Relaxed surfaces of Ca3Dy2Ge3O12 (Ia-3d)

Miller indices refer to the conventional cell with roughly a = 12.8 Å. A slab's termination, or an adsorbate's site, needn't be the most stable one. Unless it was free, the lattice is the bulk crystal's, which may come from another functional.

A (100) slab (24 Ca, 16 Dy, 24 Ge and 96 O atoms), relaxed in r2SCAN with the first 68 atoms held:
160
Lattice="12.8158 0 0 0 12.8158 0 0 0 28.1558" pbc="T T F"
O 9.149 1.141 11.752
O 3.667 5.267 11.752
O 10.075 7.549 11.752
O 2.741 11.675 11.752
O 5.267 2.48 12.013
O 7.549 3.928 12.013
O 1.141 8.888 12.013
O 11.675 10.336 12.013
Ge 1.602 0 12.476
Ca 4.806 0 12.476
Ge 8.01 0 12.476
Ca 11.214 0 12.476
Dy 3.204 3.204 12.476
Dy 9.612 3.204 12.476
Ca 1.602 6.408 12.476
Ge 4.806 6.408 12.476
Ca 8.01 6.408 12.476
Ge 11.214 6.408 12.476
Dy 3.204 9.612 12.476
Dy 9.612 9.612 12.476
O 11.675 2.48 12.939
O 1.141 3.928 12.939
O 7.549 8.888 12.939
O 5.267 10.336 12.939
O 2.741 1.141 13.2
O 10.075 5.267 13.2
O 3.667 7.549 13.2
O 9.149 11.675 13.2
O 6.871 0.724 13.617
O 5.945 5.684 13.617
O 12.353 7.132 13.617
O 0.463 12.092 13.617
Ge 0 3.204 14.078
Ca 6.408 3.204 14.078
Ca 0 9.612 14.078
Ge 6.408 9.612 14.078
O 8.888 2.741 14.539
O 3.928 3.667 14.539
O 10.336 9.149 14.539
O 2.48 10.075 14.539
O 10.753 0.463 14.956
O 2.063 5.945 14.956
O 8.471 6.871 14.956
O 4.345 12.353 14.956
O 0.724 2.063 15.217
O 12.092 4.345 15.217
O 5.684 8.471 15.217
O 7.132 10.753 15.217
Dy 0 0 15.68
Dy 6.408 0 15.68
Ca 3.204 1.602 15.68
Ge 9.612 1.602 15.68
Ge 3.204 4.806 15.68
Ca 9.612 4.806 15.68
Dy 0 6.408 15.68
Dy 6.408 6.408 15.68
Ca 3.204 8.01 15.68
Ge 9.612 8.01 15.68
Ge 3.204 11.214 15.68
Ca 9.612 11.214 15.68
O 5.684 2.063 16.143
O 7.132 4.345 16.143
O 0.724 8.471 16.143
O 12.092 10.753 16.143
O 8.471 0.463 16.404
O 4.345 5.945 16.404
O 10.753 6.871 16.404
O 2.063 12.353 16.404
Ge 6.407 9.612 7.627
Ca -0.001 9.612 7.961
O 3.887 2.627 8.119
O 8.929 3.783 8.122
O 2.205 9.027 8.13
O 10.605 10.191 8.13
O 2.103 0.283 8.594
O 10.713 6.128 8.596
O 4.246 6.831 8.592
O 8.569 12.392 8.591
O 7.115 8.441 8.79
O 5.7 10.783 8.791
O 11.831 1.966 9.091
O 0.983 4.443 9.093
Ge 3.237 1.489 9.238
Ge 9.579 4.922 9.24
Ge 3.086 7.986 9.237
Ge 9.728 11.237 9.236
Dy 6.532 0.031 9.308
Dy 0.043 0.173 9.346
Ca 9.55 1.817 9.251
Ca 3.265 4.591 9.251
Dy 12.774 6.237 9.346
Dy 6.283 6.378 9.308
Ca 9.668 8.081 9.341
Ca 3.147 11.146 9.345
O 12.151 8.427 9.755
O 0.665 10.798 9.754
O 4.423 0.345 9.936
O 7.19 2.011 9.855
O 5.626 4.398 9.855
O 8.392 6.065 9.938
O 1.961 6.905 10.062
O 10.855 12.317 10.058
O 3.861 9.145 10.373
O 8.953 10.079 10.374
O 2.527 2.539 10.485
O 10.293 3.875 10.488
Ca 0.001 3.202 10.766
Ca 6.408 9.613 10.835
Ge 6.408 3.204 10.855
Ge 0 9.613 10.896
O 5.932 7.139 11.315
O 6.882 12.086 11.314
O 0.456 0.721 11.36
O 12.366 5.696 11.366
O 3.952 10.124 16.843
O 10.275 2.754 16.883
O 2.478 3.734 16.88
O 8.923 9.108 16.866
Ca 0.013 3.046 17.144
Ge 6.388 3.212 17.253
Ge 0.01 9.621 17.311
Ca 6.457 9.517 17.501
O 12.372 0.858 17.72
O 9.346 5.289 17.912
O 6.915 6.832 17.857
O 3.197 1.231 17.998
O 5.824 12.66 17.953
O 0.415 5.512 18.081
O 10.221 11.712 18.206
O 1.221 10.368 18.304
O 5.264 4.01 18.377
O 2.43 7.705 18.402
O 11.662 8.831 18.355
O 7.467 2.449 18.458
Ca 4.815 6.507 18.683
Ca 11.089 6.677 18.697
Ca 8.099 12.81 18.663
Ca 1.404 12.56 18.838
Ge 4.472 0.369 18.925
Dy 3.228 3.198 18.909
Dy 9.487 3.302 18.891
Ge 8.185 6.211 18.895
Dy 9.58 9.657 18.879
Dy 3.311 9.793 18.889
O 7.749 10.649 18.933
Ge 11.242 0.143 18.965
O 5.039 8.639 18.997
Ge 1.752 6.327 19.112
O 9.974 1.265 19.496
O 1.004 3.131 19.495
O 9.166 7.52 19.534
O 3.078 5.314 19.59
O 3.547 11.866 19.61
O 11.194 4.419 19.821
Ge 0.063 4.52 19.815
O 7.752 4.92 20.017
O 4.755 1.731 20.052
O 12.361 12.379 20.118
Ca 6.333 3.267 20.249
O 0.62 6.064 20.52

A (110) slab (24 Ca, 16 Dy, 24 Ge and 96 O atoms), relaxed in r2SCAN with the first 88 atoms held:
160
Lattice="11.0988 0 0 -3.6996 10.464 0 0 0 33.4642" pbc="T T F"
O 2.356 4.785 12.016
O -0.506 5.679 12.016
Dy 1.85 2.616 12.201
Dy 7.399 2.616 12.201
Dy 0 7.848 12.201
Dy 5.549 7.848 12.201
O 1.344 0.447 12.386
O 0.506 10.017 12.386
O 8.439 4.407 13.04
O 4.509 6.057 13.04
O 5.523 3.376 13.148
O 7.425 7.088 13.148
Ca 10.174 0.654 13.334
O -0.026 3.056 13.333
Ge -0.925 4.578 13.334
Ge 2.775 5.886 13.334
O 1.876 7.408 13.333
Ca 2.775 9.81 13.334
O 7.905 1.372 13.987
O 5.043 9.092 13.987
O 2.89 2.447 14.171
O -1.04 8.017 14.171
Ca 2.775 0 14.467
Ge 4.624 2.616 14.467
Ca 6.474 5.232 14.467
Ge -2.775 7.848 14.467
O 5.043 0.924 14.762
O -3.194 9.54 14.762
O -0.508 5.17 14.946
O 2.358 5.294 14.946
O 10.058 1.622 15.601
Ge 8.324 1.962 15.599
Ca 0.925 3.27 15.599
Ca 0.925 7.194 15.599
Ge 4.624 8.502 15.599
O 2.89 8.842 15.601
O 5.041 3.717 15.785
O 7.907 6.747 15.785
O 7.907 3.654 15.893
O 5.041 6.81 15.893
O 1.876 1.2 16.548
O -0.026 9.264 16.548
Dy 0 0 16.732
Dy 5.549 0 16.732
Dy -1.85 5.232 16.732
Dy 3.7 5.232 16.732
O 7.425 1.2 16.917
O 5.523 9.264 16.917
O 2.358 3.654 17.571
O -0.508 6.81 17.571
O -0.508 3.717 17.679
O 2.358 6.747 17.679
O 4.509 1.622 17.864
Ge 2.775 1.962 17.865
Ca 6.474 3.27 17.865
Ca 6.474 7.194 17.865
Ge -0.925 8.502 17.865
O -2.659 8.842 17.864
O 5.041 5.17 18.518
O 7.907 5.294 18.518
O 10.593 0.924 18.703
O 2.356 9.54 18.703
Ca 8.324 0 18.998
Ge -0.925 2.616 18.998
Ca 0.925 5.232 18.998
Ge 2.775 7.848 18.998
O 8.439 2.447 19.293
O 4.509 8.017 19.293
O 2.356 1.372 19.477
O -0.506 9.092 19.477
Ca 4.624 0.654 20.13
O 5.523 3.056 20.132
Ge 4.624 4.578 20.13
Ge 8.324 5.886 20.13
O 7.425 7.408 20.132
Ca -2.775 9.81 20.13
O -0.026 3.376 20.316
O 1.876 7.088 20.316
O 2.89 4.407 20.424
O -1.04 6.057 20.424
O 6.893 0.447 21.079
O 6.055 10.017 21.079
Dy 1.85 2.616 21.263
Dy 7.399 2.616 21.263
Dy 0 7.848 21.263
Dy 5.549 7.848 21.263
O 7.905 4.785 21.448
O 5.043 5.679 21.448
Dy -0.934 4.57 7.599
O 6.77 2.563 7.766
O 0.932 3.916 7.971
O 6.329 5.433 8.007
O 5.848 8.311 8.222
O 2.421 8.976 8.344
O -0.523 6.423 8.362
O 9.671 1.602 8.59
Ge 6.054 3.789 8.706
Ca 6.332 0.687 8.78
Ca 2.411 2.366 8.807
Ca 0.003 8.501 8.797
Ge 5.574 6.753 8.89
O 4.333 3.62 8.975
O 3.814 6.508 9.266
O 0.878 0.018 9.445
O 4.109 0.252 9.444
Dy 6.064 10.064 9.415
O 9.595 4.215 9.687
Ge 2.963 8.026 9.681
Ge 10.105 2.556 9.993
Ca 0.853 5.254 9.97
O 0.717 2.81 10.374
O 6.732 3.846 10.408
O 1.419 7.532 10.422
O 6.235 6.589 10.521
O 4.105 8.897 10.734
O -1.646 8.345 10.833
Ca 8.345 5.771 10.941
Ge -2.601 9.804 11.037
Ge 4.506 0.719 11.092
O 6.256 0.897 11.227
O 3.683 2.24 11.2
Ca 4.587 4.444 11.174
O 9.291 1.693 11.304
O 6.786 9.481 11.436
O 1.237 9.481 22.029
O 0.707 0.897 22.237
O 3.742 1.693 22.161
O 9.232 2.24 22.264
Ca -0.962 4.444 22.291
Ge 10.056 0.719 22.372
Ge 2.948 9.804 22.427
Ca 2.796 5.771 22.524
O 3.904 8.345 22.631
O -1.444 8.897 22.73
O 0.685 6.589 22.943
O 6.969 7.532 23.042
O 6.266 2.81 23.09
O 1.183 3.846 23.056
Ge 4.555 2.556 23.471
Ca 6.402 5.254 23.494
O 4.046 4.215 23.778
Ge -2.586 8.026 23.783
O 6.427 0.018 24.019
O 9.658 0.252 24.02
Dy 0.515 10.064 24.05
O -1.736 6.508 24.198
O -1.216 3.62 24.489
Ge 0.024 6.753 24.574
Ca 0.782 0.687 24.684
Ca 7.961 2.366 24.657
Ca 5.552 8.501 24.667
Ge 0.505 3.789 24.758
O 4.121 1.602 24.875
O 5.026 6.423 25.102
O -3.128 8.976 25.12
O 0.298 8.311 25.242
O 6.481 3.916 25.493
O 0.78 5.433 25.457
O 1.221 2.563 25.698
Dy 4.615 4.57 25.865

A (100) slab (24 Ca, 16 Dy, 24 Ge and 96 O atoms), relaxed in r2SCAN with the first 64 atoms held:
160
Lattice="12.8158 0 0 0 12.8158 0 0 0 27.6949" pbc="T T F"
O 3.667 1.141 11.752
O 9.149 5.267 11.752
O 2.741 7.549 11.752
O 10.075 11.675 11.752
O 7.549 2.48 12.013
O 5.267 3.928 12.013
O 11.675 8.888 12.013
O 1.141 10.336 12.013
Ca 1.602 0 12.476
Ge 4.806 0 12.476
Ca 8.01 0 12.476
Ge 11.214 0 12.476
Dy 3.204 3.204 12.476
Dy 9.612 3.204 12.476
Ge 1.602 6.408 12.476
Ca 4.806 6.408 12.476
Ge 8.01 6.408 12.476
Ca 11.214 6.408 12.476
Dy 3.204 9.612 12.476
Dy 9.612 9.612 12.476
O 1.141 2.48 12.939
O 11.675 3.928 12.939
O 5.267 8.888 12.939
O 7.549 10.336 12.939
O 10.075 1.141 13.2
O 2.741 5.267 13.2
O 9.149 7.549 13.2
O 3.667 11.675 13.2
O 5.945 0.724 13.617
O 6.871 5.684 13.617
O 0.463 7.132 13.617
O 12.353 12.092 13.617
Ge 0 3.204 14.078
Ca 6.408 3.204 14.078
Ca 0 9.612 14.078
Ge 6.408 9.612 14.078
O 3.928 2.741 14.539
O 8.888 3.667 14.539
O 2.48 9.149 14.539
O 10.336 10.075 14.539
O 2.063 0.463 14.956
O 10.753 5.945 14.956
O 4.345 6.871 14.956
O 8.471 12.353 14.956
O 12.092 2.063 15.217
O 0.724 4.345 15.217
O 7.132 8.471 15.217
O 5.684 10.753 15.217
Dy 0 0 15.68
Dy 6.408 0 15.68
Ge 3.204 1.602 15.68
Ca 9.612 1.602 15.68
Ca 3.204 4.806 15.68
Ge 9.612 4.806 15.68
Dy 0 6.408 15.68
Dy 6.408 6.408 15.68
Ge 3.204 8.01 15.68
Ca 9.612 8.01 15.68
Ca 3.204 11.214 15.68
Ge 9.612 11.214 15.68
O 7.132 2.063 16.143
O 5.684 4.345 16.143
O 12.092 8.471 16.143
O 0.724 10.753 16.143
Ge 0 3.204 7.613
Ge 6.408 9.612 7.613
Ca 6.408 3.204 7.926
Ca 0 9.612 7.926
O 8.523 2.476 8.022
O 4.293 3.932 8.022
O 10.7 8.884 8.022
O 2.115 10.34 8.022
O 10.673 0.396 8.533
O 2.142 6.011 8.533
O 8.55 6.804 8.533
O 4.265 12.419 8.533
O 0.754 2.07 8.781
O 12.062 4.338 8.781
O 5.654 8.478 8.781
O 7.161 10.746 8.781
Ge 9.452 1.534 9.163
Ge 3.363 4.874 9.163
Ge 9.771 7.941 9.163
Ge 3.044 11.282 9.163
Dy 12.704 0.117 9.355
Ca 3.256 1.637 9.418
Ca 9.56 4.771 9.418
Dy 0.112 6.291 9.355
Dy 6.52 6.525 9.355
Ca 3.152 8.044 9.418
Ca 9.664 11.179 9.418
Dy 6.296 12.699 9.355
O 5.733 2.024 9.732
O 7.083 4.384 9.732
O 0.675 8.432 9.732
O 12.141 10.792 9.732
O 8.385 0.334 9.935
O 4.43 6.074 9.935
O 10.838 6.742 9.935
O 1.977 12.482 9.935
O 10.183 2.703 10.284
O 2.633 3.705 10.284
O 9.04 9.111 10.284
O 3.775 10.113 10.284
Ge 6.408 3.204 10.918
Ge 0 9.612 10.918
Ca 0 3.204 10.972
Ca 6.408 9.612 10.972
O 12.312 0.779 11.294
O 0.504 5.629 11.294
O 6.912 7.186 11.294
O 5.904 12.037 11.294
O 4.345 0.419 16.278
O 8.47 5.989 16.278
O 2.062 6.827 16.278
O 10.753 12.397 16.278
O 2.543 2.746 16.821
O 10.273 3.662 16.821
O 3.865 9.153 16.821
O 8.95 10.07 16.821
Ge 6.408 3.204 17.309
Ge 0 9.612 17.309
Ca 0 3.204 17.537
Ca 6.408 9.612 17.537
O 0.57 0.745 17.654
O 12.245 5.663 17.654
O 5.837 7.153 17.654
O 6.978 12.071 17.654
O 9.099 1.223 18.033
O 3.717 5.185 18.033
O 10.125 7.631 18.033
O 2.691 11.593 18.033
O 5.234 2.376 18.277
O 7.582 4.032 18.277
O 1.174 8.784 18.277
O 11.642 10.44 18.277
Ge 8.087 0.002 18.84
Ge 4.728 6.406 18.84
Ge 11.136 6.41 18.84
Ge 1.68 12.814 18.84
Ca 5.001 0.051 18.947
Dy 3.242 3.157 18.875
Dy 9.574 3.251 18.875
Ca 7.815 6.357 18.947
Ca 1.407 6.459 18.947
Dy 3.166 9.565 18.875
Dy 9.65 9.658 18.875
Ca 11.409 12.765 18.947
O 11.441 2.248 19.11
O 1.375 4.16 19.11
O 7.782 8.656 19.11
O 5.033 10.568 19.11
O 2.908 1.072 19.474
O 9.908 5.336 19.474
O 3.5 7.48 19.474
O 9.316 11.744 19.474
O 6.994 0.715 19.972
O 5.822 5.693 19.972
O 12.229 7.123 19.972
O 0.586 12.101 19.972

A (211) slab (24 Ca, 16 Dy, 24 Ge and 96 O atoms), relaxed in r2SCAN with the first 64 atoms held:
160
Lattice="11.0988 0 0 0 18.1242 0 0 0 25.6321" pbc="T T F"
Ge 8.324 1.133 10.876
Ge 2.775 7.929 10.876
Ca 8.324 10.195 10.876
Ca 2.775 16.991 10.876
O 6.055 9.247 11.083
O 0.506 17.94 11.083
Ca 4.624 2.266 11.53
O 8.741 2.745 11.468
Dy 1.85 4.531 11.53
Dy 7.399 4.531 11.53
O 3.191 6.317 11.468
Ca 10.174 6.797 11.53
Ca 4.624 11.328 11.53
Dy 1.85 13.593 11.53
Dy 7.399 13.593 11.53
Ca 10.174 15.859 11.53
O 0.508 2.745 11.593
O 6.057 6.317 11.593
O 3.194 9.247 11.978
O 8.743 17.94 11.978
Ge 0.925 1.133 12.184
Ge 6.474 7.929 12.184
Ca 0.925 10.195 12.184
Ca 6.474 16.991 12.184
O 2.659 0.839 12.355
O 8.209 8.223 12.355
O 6.893 11.623 12.455
O 1.344 15.564 12.455
O 3.726 13.409 12.73
O 9.275 13.778 12.73
O 9.755 10.848 12.902
O 4.206 16.338 12.902
O 6.057 3.584 13.046
O 0.508 5.478 13.046
O 3.191 3.692 13.108
O 8.741 5.37 13.108
O 0.81 12.462 13.152
O 6.359 14.725 13.152
O 5.576 0.947 13.386
O 0.026 8.115 13.386
Ca 10.174 3.398 13.492
Ca 4.624 5.664 13.492
Ge 10.174 12.46 13.492
Ge 4.624 14.726 13.492
O 0.026 1.131 13.706
O 5.576 7.931 13.706
O 4.74 11.033 13.977
O 10.289 16.154 13.977
Dy 3.7 0 14.146
Dy 9.249 0 14.146
Ge 6.474 2.266 14.146
Ge 0.925 6.797 14.146
Dy 3.7 9.062 14.146
Dy 9.249 9.062 14.146
Ge 6.474 11.328 14.146
Ge 0.925 15.859 14.146
O 8.209 1.97 14.315
O 2.659 7.092 14.315
O 1.824 10.194 14.586
O 7.373 16.993 14.586
Ge 2.775 3.398 14.8
Ge 8.324 5.664 14.8
Ca 2.775 12.46 14.8
Ca 8.324 14.726 14.8
O 5.786 1.872 7.766
O 0.237 7.19 7.766
O 10.665 12.671 7.976
O 5.115 14.516 7.976
O 2.431 12.923 8.122
O 7.98 14.263 8.122
O 8.285 3.572 8.165
O 2.736 5.491 8.165
O 1.985 10.073 8.299
O 7.534 17.114 8.299
Ca 6.595 12.545 8.401
Ca 1.045 14.642 8.401
Ge 6.756 3.01 8.534
Ge 1.207 6.052 8.534
O 1.065 1.995 8.584
O 6.614 7.067 8.584
Dy 0.166 9.227 8.749
Dy 5.715 17.96 8.749
O 7.279 10.357 8.751
O 1.729 16.829 8.751
Dy 5.583 9.233 8.883
Dy 0.034 17.953 8.883
O 4.526 11.11 9.049
Ge 2.785 11.466 8.952
Ge 8.335 15.72 8.952
O 10.076 16.076 9.049
Ge 2.618 2.076 9.236
Ge 8.167 6.986 9.236
O 9.357 1.127 9.484
Ca 10.13 3.264 9.481
Ca 4.581 5.798 9.481
O 3.808 7.935 9.484
O 3.711 0.84 9.642
O 9.26 8.222 9.642
Ge 10.205 12.436 9.615
Ge 4.655 14.75 9.615
O 5.992 3.863 9.87
O 0.443 5.199 9.87
O 3.174 3.443 10.113
O 8.724 5.619 10.113
O 8.535 12.396 10.146
O 2.985 14.79 10.146
O 10.656 10.766 10.204
O 5.107 16.42 10.204
O 5.516 13.421 10.45
O 11.065 13.765 10.45
O 6.585 0.942 10.557
O 1.036 8.12 10.557
O 2.423 11.605 10.729
O 7.973 15.581 10.729
O 7.391 10.057 14.979
O 1.841 17.129 14.979
O 1.035 3.465 15.091
O 6.584 5.597 15.091
O 6.97 12.706 15.18
O 9.822 12.768 15.239
O 4.272 14.418 15.239
O 1.421 14.481 15.18
O 3.082 1.761 15.456
O 8.631 7.301 15.456
O 5.899 2.662 15.696
O 0.35 6.4 15.696
O 9.115 4.443 15.774
O 3.565 4.619 15.774
Ca 0.763 1.254 15.953
Ca 6.313 7.808 15.953
O 10.244 9.817 16.087
Ge 0.937 10.132 16.135
Ge 6.486 17.055 16.135
O 4.694 17.369 16.087
O 4.642 9.414 16.283
O 10.192 17.773 16.283
Ca 8.465 11.32 16.466
Ca 2.916 15.866 16.466
Dy 5.709 13.523 16.668
Dy 0.159 13.664 16.668
Dy 0.002 4.413 16.826
Dy 5.551 4.649 16.826
O 1.083 11.766 16.762
O 6.632 15.421 16.762
O 3.922 12.213 16.921
O 9.472 14.973 16.921
Ca 8.239 2.326 16.979
Ca 2.689 6.737 16.979
O 7.062 0.25 17.096
O 1.513 8.812 17.096
O 10.494 2.415 17.25
O 4.945 6.647 17.25
Ge 4.808 10.751 17.347
Ge 10.358 16.435 17.347
Ca 5.182 1.445 17.358
Ca 10.731 7.617 17.358
O 6.419 11.465 17.635
O 0.869 15.722 17.635
O 6.303 3.144 18.159
O 0.754 5.918 18.159

A (211) slab (24 Ca, 16 Dy, 24 Ge and 96 O atoms), relaxed in r2SCAN with the first 64 atoms held:
160
Lattice="11.0988 0 0 0 18.1242 0 0 0 25.6321" pbc="T T F"
Ge 8.324 1.133 10.876
Ge 2.775 7.929 10.876
Ca 8.324 10.195 10.876
Ca 2.775 16.991 10.876
O 6.055 9.247 11.083
O 0.506 17.94 11.083
Ca 4.624 2.266 11.53
O 8.741 2.745 11.468
Dy 1.85 4.531 11.53
Dy 7.399 4.531 11.53
O 3.191 6.317 11.468
Ca 10.174 6.797 11.53
Ca 4.624 11.328 11.53
Dy 1.85 13.593 11.53
Dy 7.399 13.593 11.53
Ca 10.174 15.859 11.53
O 0.508 2.745 11.593
O 6.057 6.317 11.593
O 3.194 9.247 11.978
O 8.743 17.94 11.978
Ge 0.925 1.133 12.184
Ge 6.474 7.929 12.184
Ca 0.925 10.195 12.184
Ca 6.474 16.991 12.184
O 2.659 0.839 12.355
O 8.209 8.223 12.355
O 6.893 11.623 12.455
O 1.344 15.564 12.455
O 3.726 13.409 12.73
O 9.275 13.778 12.73
O 9.755 10.848 12.902
O 4.206 16.338 12.902
O 6.057 3.584 13.046
O 0.508 5.478 13.046
O 3.191 3.692 13.108
O 8.741 5.37 13.108
O 0.81 12.462 13.152
O 6.359 14.725 13.152
O 5.576 0.947 13.386
O 0.026 8.115 13.386
Ca 10.174 3.398 13.492
Ca 4.624 5.664 13.492
Ge 10.174 12.46 13.492
Ge 4.624 14.726 13.492
O 0.026 1.131 13.706
O 5.576 7.931 13.706
O 4.74 11.033 13.977
O 10.289 16.154 13.977
Dy 3.7 0 14.146
Dy 9.249 0 14.146
Ge 6.474 2.266 14.146
Ge 0.925 6.797 14.146
Dy 3.7 9.062 14.146
Dy 9.249 9.062 14.146
Ge 6.474 11.328 14.146
Ge 0.925 15.859 14.146
O 8.209 1.97 14.315
O 2.659 7.092 14.315
O 1.824 10.194 14.586
O 7.373 16.993 14.586
Ge 2.775 3.398 14.8
Ge 8.324 5.664 14.8
Ca 2.775 12.46 14.8
Ca 8.324 14.726 14.8
O 5.503 1.765 7.882
O 11.052 7.297 7.882
O 10.35 11.582 7.969
O 4.8 15.604 7.969
O 2.475 12.836 8.097
O 8.024 14.35 8.097
Ca 6.949 12.475 8.384
Ca 1.399 14.711 8.384
O 1.123 1.915 8.516
O 6.672 7.147 8.516
Dy 11.03 9.498 8.525
O 1.967 9.994 8.476
O 7.517 17.193 8.476
Dy 5.481 17.688 8.525
O 8.052 3.285 8.56
O 2.502 5.777 8.56
O 7.341 10.334 8.764
O 1.791 16.853 8.764
Ge 6.536 2.636 8.929
Ge 0.986 6.426 8.929
Dy 5.595 9.209 8.893
Dy 0.046 17.977 8.893
Ge 2.803 11.42 8.993
Ge 8.352 15.767 8.993
O 4.553 11.092 9.118
O 10.102 16.094 9.118
Ge 2.666 2.001 9.199
Ge 8.216 7.061 9.199
Ca 10.079 3.295 9.484
Ca 4.529 5.767 9.484
O 9.462 1.076 9.568
O 3.913 7.986 9.568
Ge 10.252 12.209 9.577
Ge 4.703 14.978 9.577
O 3.696 0.747 9.721
O 9.246 8.315 9.721
O 3.109 3.379 10.107
O 5.796 3.798 10.074
O 0.247 5.264 10.074
O 8.658 5.683 10.107
O 0.113 13.59 10.127
O 5.662 13.596 10.127
O 8.595 12.406 10.165
O 3.046 14.78 10.165
O 6.619 1.193 10.378
O 1.07 7.87 10.378
O 10.692 10.65 10.415
O 5.143 16.536 10.415
O 2.464 11.628 10.783
O 8.013 15.558 10.783
O 7.382 10.063 14.992
O 1.833 17.123 14.992
O 1.037 3.462 15.109
O 6.586 5.6 15.109
O 6.966 12.706 15.189
O 9.823 12.781 15.244
O 4.273 14.405 15.244
O 1.416 14.48 15.189
O 3.087 1.758 15.466
O 8.637 7.304 15.466
O 5.918 2.654 15.709
O 0.368 6.408 15.709
O 9.106 4.452 15.796
O 3.556 4.61 15.796
Ca 0.769 1.278 15.941
Ca 6.318 7.784 15.941
O 10.245 9.834 16.095
Ge 0.941 10.123 16.134
Ge 6.49 17.064 16.134
O 4.696 17.352 16.095
O 4.63 9.391 16.316
O 10.179 17.795 16.316
Ca 8.475 11.313 16.464
Ca 2.926 15.873 16.464
Dy 5.716 13.549 16.667
Dy 0.167 13.638 16.667
Dy 11.093 4.415 16.83
Dy 5.544 4.647 16.83
O 1.105 11.763 16.757
O 6.654 15.423 16.757
O 3.926 12.214 16.94
O 9.475 14.972 16.94
Ca 8.226 2.346 16.965
Ca 2.676 6.716 16.965
O 7.061 0.248 17.109
O 1.512 8.814 17.109
O 10.486 2.412 17.249
O 4.936 6.65 17.249
Ge 4.844 10.772 17.276
Ge 10.393 16.414 17.276
Ca 5.173 1.452 17.361
Ca 10.722 7.61 17.361
O 6.422 11.459 17.655
O 0.872 15.727 17.655
O 6.285 3.145 18.173
O 0.735 5.917 18.173
